Relaxed point defects in Zn3MoN4 (Pbca)

Each is one defect in a periodic cell, named by the atoms that it adds and removes. Nearby atoms may have rearranged, and its site needn't be the most stable one. Unless it was free, the lattice is the bulk crystal's, which may come from another functional.

C in place of one N atom (CMo16N63Zn48, charge +1, atomic moments summing to 1.4 μB), loosely relaxed in r2SCAN:
128
Lattice="0 0 -10.7065 0 -11.2723 0 -13.0295 0 0" pbc="T T T"
Zn -3.251 -7.519 -9.757
N -11.362 -6.612 -9.822
Zn -3.263 -1.886 -9.756
N -8.157 -0.914 -9.824
Zn -1.703 -10.378 -9.709
Mo -4.873 -10.334 -9.722
C -9.865 -9.454 -9.651
Zn -6.449 -7.529 -9.698
Zn -4.828 -4.714 -9.701
Mo -1.629 -4.708 -9.728
Zn -0.069 -1.94 -9.712
N -12.955 -9.443 -9.619
N -8.144 -6.443 -9.621
N -9.679 -3.8 -9.624
N -6.621 -3.78 -9.624
N -11.391 -0.868 -9.614
N -6.378 -9.431 -9.091
N -3.346 -9.431 -9.105
N -1.654 -6.47 -9.127
N -3.155 -3.796 -9.108
N -0.096 -3.835 -9.117
N -4.854 -0.824 -9.117
Mo -11.481 -10.393 -9.004
Zn -8.161 -10.335 -9.017
Zn -12.975 -7.539 -9.023
Zn -9.71 -7.512 -8.986
Zn -11.334 -4.753 -9.02
Mo -8.136 -4.685 -9.011
Zn -9.775 -1.889 -8.985
Zn -6.565 -1.884 -9.024
N -4.87 -6.566 -8.905
N -1.627 -0.951 -8.91
N -8.152 -4.685 -7.157
N -11.397 -10.341 -7.148
Zn -3.249 -9.386 -7.065
Zn -3.261 -3.75 -7.068
Mo -1.626 -0.938 -7.05
Zn -6.456 -9.365 -6.999
N -9.853 -7.479 -6.961
Mo -4.882 -6.565 -7.049
Zn -1.685 -6.538 -7.036
Zn -0.048 -3.74 -7.026
N -9.671 -1.838 -6.952
Zn -4.824 -0.902 -7.026
N -8.17 -10.433 -6.934
N -12.917 -7.464 -6.943
N -11.369 -4.814 -6.932
N -6.622 -1.826 -6.941
N -1.655 -10.448 -6.448
Zn -12.98 -9.373 -6.357
N -6.404 -7.458 -6.438
N -3.349 -7.47 -6.437
Zn -8.194 -6.538 -6.358
N -4.858 -4.803 -6.446
Zn -6.564 -3.737 -6.36
N -3.161 -1.835 -6.435
N -0.107 -1.835 -6.443
Zn -11.343 -0.919 -6.352
Zn -9.77 -9.386 -6.313
Mo -11.397 -6.576 -6.336
Zn -9.778 -3.753 -6.299
Mo -8.143 -0.935 -6.335
N -4.873 -10.33 -6.217
N -1.636 -4.692 -6.227
N -11.392 -6.582 -4.483
N -8.154 -0.946 -4.482
Mo -4.887 -10.335 -4.365
Zn -3.252 -7.519 -4.405
Mo -1.628 -4.7 -4.373
Zn -3.264 -1.886 -4.405
Zn -1.689 -10.362 -4.346
N -12.926 -9.44 -4.267
N -9.875 -9.433 -4.281
Zn -6.46 -7.527 -4.345
N -8.17 -6.463 -4.258
Zn -4.829 -4.725 -4.347
N -9.68 -3.8 -4.267
N -6.624 -3.806 -4.262
Zn -0.057 -1.9 -4.344
N -11.377 -0.833 -4.258
N -6.414 -9.436 -3.763
N -3.357 -9.433 -3.752
N -1.657 -6.464 -3.772
N -3.162 -3.798 -3.755
N -0.104 -3.81 -3.763
N -4.862 -0.828 -3.765
Zn -8.201 -10.357 -3.714
Mo -11.41 -10.341 -3.666
Zn -12.984 -7.535 -3.684
Zn -11.347 -4.733 -3.679
Mo -8.144 -4.7 -3.654
Zn -6.563 -1.901 -3.692
Zn -9.766 -7.52 -3.649
Zn -9.78 -1.886 -3.637
N -1.646 -0.943 -3.555
N -4.875 -6.577 -3.547
N -11.408 -10.336 -1.811
N -8.157 -4.688 -1.798
Zn -6.465 -9.366 -1.681
Zn -3.255 -9.384 -1.714
Mo -4.886 -6.569 -1.693
Zn -1.688 -6.54 -1.684
Zn -3.263 -3.75 -1.717
Zn -0.057 -3.742 -1.682
Zn -4.831 -0.896 -1.682
Mo -1.637 -0.94 -1.702
N -8.171 -10.442 -1.607
N -12.924 -7.469 -1.586
N -9.866 -7.464 -1.61
N -11.379 -4.819 -1.573
N -9.683 -1.836 -1.591
N -6.638 -1.821 -1.59
N -1.664 -10.45 -1.1
N -6.408 -7.471 -1.085
N -3.353 -7.47 -1.082
N -4.864 -4.805 -1.092
N -3.174 -1.835 -1.083
N -0.116 -1.839 -1.097
Zn -12.995 -9.376 -1.019
Zn -9.769 -9.382 -1.017
Mo -11.401 -6.578 -0.979
Zn -8.194 -6.542 -1.008
Zn -6.567 -3.737 -1.011
Zn -11.361 -0.915 -1.02
Mo -8.151 -0.93 -0.985
N -4.883 -10.325 -0.872
N -1.641 -4.695 -0.877
Zn -9.78 -3.752 -0.947

C in place of one N atom (CMo16N63Zn48, atomic moments summing to 0.7 μB), loosely relaxed in r2SCAN:
128
Lattice="0 0 -10.7065 0 -11.2723 0 -13.0295 0 0" pbc="T T T"
Zn -3.252 -7.521 -9.758
N -11.358 -6.612 -9.819
Zn -3.264 -1.884 -9.758
N -8.162 -0.899 -9.827
Zn -1.701 -10.371 -9.71
Mo -4.883 -10.333 -9.729
C -9.898 -9.448 -9.651
Zn -6.452 -7.528 -9.702
Zn -4.829 -4.714 -9.702
Mo -1.631 -4.706 -9.73
Zn -0.062 -1.924 -9.701
N -12.957 -9.436 -9.614
N -8.152 -6.451 -9.615
N -9.679 -3.803 -9.625
N -6.623 -3.787 -9.62
N -11.389 -0.871 -9.614
N -6.389 -9.431 -9.105
N -3.353 -9.432 -9.108
N -1.656 -6.468 -9.128
N -3.158 -3.795 -9.107
N -0.1 -3.831 -9.122
N -4.859 -0.825 -9.128
Mo -11.476 -10.384 -8.996
Zn -8.186 -10.323 -9.016
Zn -12.97 -7.537 -9.019
Zn -9.722 -7.535 -8.954
Zn -11.335 -4.753 -9.021
Mo -8.138 -4.692 -9.01
Zn -9.778 -1.885 -8.992
Zn -6.576 -1.884 -9.034
N -4.87 -6.567 -8.908
N -1.638 -0.946 -8.91
N -8.154 -4.691 -7.155
N -11.408 -10.344 -7.129
Zn -3.252 -9.386 -7.069
Mo -4.884 -6.565 -7.053
Zn -3.263 -3.749 -7.068
Mo -1.633 -0.939 -7.052
Zn -6.465 -9.368 -7.011
Zn -1.686 -6.539 -7.036
Zn -0.052 -3.74 -7.03
N -9.673 -1.842 -6.954
Zn -4.831 -0.901 -7.037
N -8.169 -10.438 -6.926
N -12.924 -7.464 -6.938
N -9.866 -7.467 -6.929
N -11.374 -4.808 -6.931
N -6.622 -1.827 -6.945
N -1.664 -10.45 -6.449
Zn -12.982 -9.377 -6.358
N -6.405 -7.46 -6.445
N -3.352 -7.47 -6.437
Zn -8.196 -6.54 -6.358
N -4.86 -4.804 -6.448
Zn -6.569 -3.735 -6.362
N -3.17 -1.836 -6.436
N -0.116 -1.838 -6.445
Zn -11.348 -0.919 -6.358
Zn -9.79 -9.397 -6.321
Mo -11.406 -6.57 -6.324
Zn -9.778 -3.754 -6.301
Mo -8.146 -0.937 -6.336
N -4.876 -10.328 -6.23
N -1.639 -4.693 -6.227
N -11.402 -6.582 -4.471
N -8.154 -0.951 -4.482
Mo -4.886 -10.336 -4.376
Zn -3.253 -7.521 -4.405
Mo -1.63 -4.703 -4.372
Zn -3.266 -1.885 -4.405
Zn -1.69 -10.364 -4.347
N -12.933 -9.442 -4.267
N -9.877 -9.435 -4.281
Zn -6.46 -7.529 -4.347
N -8.17 -6.464 -4.26
Zn -4.83 -4.723 -4.348
N -9.681 -3.805 -4.268
N -6.624 -3.806 -4.263
Zn -0.056 -1.902 -4.345
N -11.376 -0.841 -4.265
N -6.41 -9.439 -3.777
N -3.357 -9.433 -3.754
N -1.659 -6.465 -3.77
N -3.162 -3.798 -3.755
N -0.107 -3.812 -3.763
N -4.863 -0.828 -3.775
Zn -8.205 -10.359 -3.716
Mo -11.412 -10.346 -3.674
Zn -12.986 -7.544 -3.672
Zn -11.346 -4.738 -3.667
Mo -8.144 -4.703 -3.655
Zn -6.566 -1.901 -3.682
Zn -9.768 -7.525 -3.649
N -4.875 -6.575 -3.553
Zn -9.781 -1.888 -3.638
N -1.645 -0.945 -3.557
N -11.411 -10.348 -1.827
N -8.157 -4.699 -1.799
Zn -6.47 -9.372 -1.687
Zn -3.255 -9.387 -1.716
Mo -4.887 -6.569 -1.699
Zn -1.684 -6.546 -1.678
Zn -3.265 -3.75 -1.716
Zn -0.053 -3.743 -1.674
Zn -4.835 -0.9 -1.683
Mo -1.635 -0.94 -1.703
N -8.173 -10.454 -1.626
N -12.923 -7.474 -1.579
N -9.867 -7.473 -1.617
N -11.378 -4.822 -1.572
N -9.681 -1.841 -1.596
N -6.63 -1.827 -1.585
N -1.661 -10.449 -1.1
N -6.405 -7.471 -1.093
N -3.354 -7.473 -1.083
N -4.862 -4.807 -1.094
N -3.172 -1.836 -1.084
N -0.118 -1.839 -1.097
Zn -12.979 -9.383 -1.012
Zn -9.782 -9.406 -0.959
Mo -11.392 -6.589 -0.978
Zn -8.199 -6.555 -1.008
Zn -6.571 -3.737 -1.01
Zn -11.351 -0.914 -1.005
Mo -8.15 -0.924 -0.989
N -4.884 -10.325 -0.88
N -1.642 -4.697 -0.878
Zn -9.779 -3.755 -0.949
